Relaxed surfaces of SnIr2O6 (Pmma)

Miller indices refer to the conventional cell with roughly a = 6.5 Å, b = 3.2 Å, c = 19.4 Å. A slab's termination, or an adsorbate's site, needn't be the most stable one. Unless it was free, the lattice is the bulk crystal's, which may come from another functional.

A (001) slab (8 Ir, 24 O and 4 Sn atoms), relaxed in RPBE:
36
Lattice="3.2131 0 0 0 6.5936 0 0 0 33.3796" pbc="T T F"
O 0 4.945 7.087
O 1.607 0.424 8.331
O 1.607 2.873 8.331
Sn 1.607 4.945 8.287
Sn 0 1.648 8.662
O 0 4.945 9.801
O 0 1.648 10.682
O 1.607 3.679 11.841
Ir 0 4.945 11.816
O 1.607 6.212 11.841
Ir 1.607 1.648 11.923
O 0 1.648 13.139
O 0 4.945 13.83
O 1.607 0.384 15.095
Ir 0 1.648 15.108
O 1.607 2.913 15.095
Ir 1.607 4.945 15.062
O 0 4.945 16.293
O 0 1.648 17.087
Ir 1.607 1.648 18.318
O 1.607 3.68 18.285
Ir 0 4.945 18.272
O 1.607 6.21 18.285
O 0 1.648 19.55
O 0 4.945 20.241
O 1.607 0.382 21.539
O 1.607 2.915 21.539
Ir 1.607 4.945 21.457
Ir 0 1.648 21.564
O 0 4.945 22.698
O 0 1.648 23.579
Sn 0 4.945 24.718
O 1.607 3.721 25.049
O 1.607 6.17 25.049
Sn 1.607 1.648 25.093
O 0 1.648 26.292

A (001) slab (16 Ir, 48 O and 8 Sn atoms), relaxed in RPBE with the first 60 atoms held:
72
Lattice="6.4262 0 0 0 6.5936 0 0 0 33.3796" pbc="T T F"
O 0 4.945 5.837
O 3.213 4.945 5.837
Sn 1.607 4.945 7.037
Sn 4.82 4.945 7.037
O 1.607 0.424 7.081
O 4.82 0.424 7.081
O 1.607 2.873 7.081
O 4.82 2.873 7.081
Sn 0 1.648 7.412
Sn 3.213 1.648 7.412
O 0 4.945 8.551
O 3.213 4.945 8.551
O 0 1.648 9.432
O 3.213 1.648 9.432
O 1.607 3.679 10.591
O 4.82 3.679 10.591
Ir 0 4.945 10.566
Ir 3.213 4.945 10.566
O 1.607 6.212 10.591
O 4.82 6.212 10.591
Ir 1.607 1.648 10.673
Ir 4.82 1.648 10.673
O 0 1.648 11.889
O 3.213 1.648 11.889
O 0 4.945 12.58
O 3.213 4.945 12.58
O 1.607 0.384 13.845
O 4.82 0.384 13.845
O 1.607 2.913 13.845
O 4.82 2.913 13.845
Ir 1.607 4.945 13.812
Ir 4.82 4.945 13.812
Ir 0 1.648 13.858
Ir 3.213 1.648 13.858
O 0 4.945 15.043
O 3.213 4.945 15.043
O 0 1.648 15.837
O 3.213 1.648 15.837
O 1.607 3.68 17.035
O 4.82 3.68 17.035
Ir 0 4.945 17.022
Ir 3.213 4.945 17.022
O 1.607 6.21 17.035
O 4.82 6.21 17.035
Ir 1.607 1.648 17.068
Ir 4.82 1.648 17.068
O 0 1.648 18.3
O 3.213 1.648 18.3
O 0 4.945 18.991
O 3.213 4.945 18.991
Ir 1.607 4.945 20.207
Ir 4.82 4.945 20.207
O 1.607 0.382 20.289
O 4.82 0.382 20.289
Ir 0 1.648 20.314
Ir 3.213 1.648 20.314
O 1.607 2.915 20.289
O 4.82 2.915 20.289
O 0 4.945 21.448
O 3.213 4.945 21.448
O 0 1.703 22.33
O 3.213 1.714 22.331
Sn 0 4.929 23.469
Sn 3.213 4.917 23.469
O 1.611 6.166 23.685
O 4.816 6.166 23.685
Sn 1.607 1.637 23.843
Sn 4.82 1.637 23.843
O 1.602 3.719 23.91
O 4.824 3.719 23.91
O 0 1.557 25.041
O 3.213 1.572 25.042

A (001) slab with Cl added as an adsorbate (1 Cl, 16 Ir, 48 O and 8 Sn atoms), relaxed in RPBE with the first 60 atoms held:
73
Lattice="6.4262 0 0 0 6.5936 0 0 0 33.3796" pbc="T T F"
O 0 4.945 5.837
O 3.213 4.945 5.837
Sn 1.607 4.945 7.037
Sn 4.82 4.945 7.037
O 1.607 0.424 7.081
O 4.82 0.424 7.081
O 1.607 2.873 7.081
O 4.82 2.873 7.081
Sn 0 1.648 7.412
Sn 3.213 1.648 7.412
O 0 4.945 8.551
O 3.213 4.945 8.551
O 0 1.648 9.432
O 3.213 1.648 9.432
O 1.607 3.679 10.591
O 4.82 3.679 10.591
Ir 0 4.945 10.566
Ir 3.213 4.945 10.566
O 1.607 6.212 10.591
O 4.82 6.212 10.591
Ir 1.607 1.648 10.673
Ir 4.82 1.648 10.673
O 0 1.648 11.889
O 3.213 1.648 11.889
O 0 4.945 12.58
O 3.213 4.945 12.58
O 1.607 0.384 13.845
O 4.82 0.384 13.845
O 1.607 2.913 13.845
O 4.82 2.913 13.845
Ir 1.607 4.945 13.812
Ir 4.82 4.945 13.812
Ir 0 1.648 13.858
Ir 3.213 1.648 13.858
O 0 4.945 15.043
O 3.213 4.945 15.043
O 0 1.648 15.837
O 3.213 1.648 15.837
O 1.607 3.68 17.035
O 4.82 3.68 17.035
Ir 0 4.945 17.022
Ir 3.213 4.945 17.022
O 1.607 6.21 17.035
O 4.82 6.21 17.035
Ir 1.607 1.648 17.068
Ir 4.82 1.648 17.068
O 0 1.648 18.3
O 3.213 1.648 18.3
O 0 4.945 18.991
O 3.213 4.945 18.991
Ir 1.607 4.945 20.207
Ir 4.82 4.945 20.207
O 1.607 0.382 20.289
O 4.82 0.382 20.289
Ir 0 1.648 20.314
Ir 3.213 1.648 20.314
O 1.607 2.915 20.289
O 4.82 2.915 20.289
O 0 4.945 21.448
O 3.213 4.945 21.448
O 0 1.648 22.271
O 3.213 1.648 22.291
Sn 3.213 4.945 23.467
O 1.608 3.711 23.721
O 4.818 3.711 23.721
O 1.608 6.18 23.721
O 4.818 6.18 23.721
Sn 1.615 1.648 23.834
Sn 4.811 1.648 23.834
Sn 0 4.945 24.191
O 0 1.648 24.999
O 3.213 1.648 25.025
Cl 0 4.945 26.525

A (001) slab with Cl added as an adsorbate (1 Cl, 16 Ir, 48 O and 8 Sn atoms), relaxed in RPBE with the first 60 atoms held:
73
Lattice="6.4262 0 0 0 6.5936 0 0 0 33.3796" pbc="T T F"
O 0 4.945 5.837
O 3.213 4.945 5.837
Sn 1.607 4.945 7.037
Sn 4.82 4.945 7.037
O 1.607 0.424 7.081
O 4.82 0.424 7.081
O 1.607 2.873 7.081
O 4.82 2.873 7.081
Sn 0 1.648 7.412
Sn 3.213 1.648 7.412
O 0 4.945 8.551
O 3.213 4.945 8.551
O 0 1.648 9.432
O 3.213 1.648 9.432
O 1.607 3.679 10.591
O 4.82 3.679 10.591
Ir 0 4.945 10.566
Ir 3.213 4.945 10.566
O 1.607 6.212 10.591
O 4.82 6.212 10.591
Ir 1.607 1.648 10.673
Ir 4.82 1.648 10.673
O 0 1.648 11.889
O 3.213 1.648 11.889
O 0 4.945 12.58
O 3.213 4.945 12.58
O 1.607 0.384 13.845
O 4.82 0.384 13.845
O 1.607 2.913 13.845
O 4.82 2.913 13.845
Ir 1.607 4.945 13.812
Ir 4.82 4.945 13.812
Ir 0 1.648 13.858
Ir 3.213 1.648 13.858
O 0 4.945 15.043
O 3.213 4.945 15.043
O 0 1.648 15.837
O 3.213 1.648 15.837
O 1.607 3.68 17.035
O 4.82 3.68 17.035
Ir 0 4.945 17.022
Ir 3.213 4.945 17.022
O 1.607 6.21 17.035
O 4.82 6.21 17.035
Ir 1.607 1.648 17.068
Ir 4.82 1.648 17.068
O 0 1.648 18.3
O 3.213 1.648 18.3
O 0 4.945 18.991
O 3.213 4.945 18.991
Ir 1.607 4.945 20.207
Ir 4.82 4.945 20.207
O 1.607 0.382 20.289
O 4.82 0.382 20.289
Ir 0 1.648 20.314
Ir 3.213 1.648 20.314
O 1.607 2.915 20.289
O 4.82 2.915 20.289
O 0 4.945 21.448
O 3.213 4.945 21.448
O 3.259 1.648 22.262
O 6.38 1.648 22.262
O 1.607 3.64 23.258
O 1.607 6.25 23.258
Sn 0.053 4.945 23.629
Sn 3.161 4.945 23.629
Sn 1.607 1.648 23.773
Sn 4.82 1.648 23.835
O 4.82 3.719 23.779
O 4.82 6.171 23.78
O 0.026 1.65 24.983
O 3.187 1.65 24.983
Cl 1.607 4.948 25.868
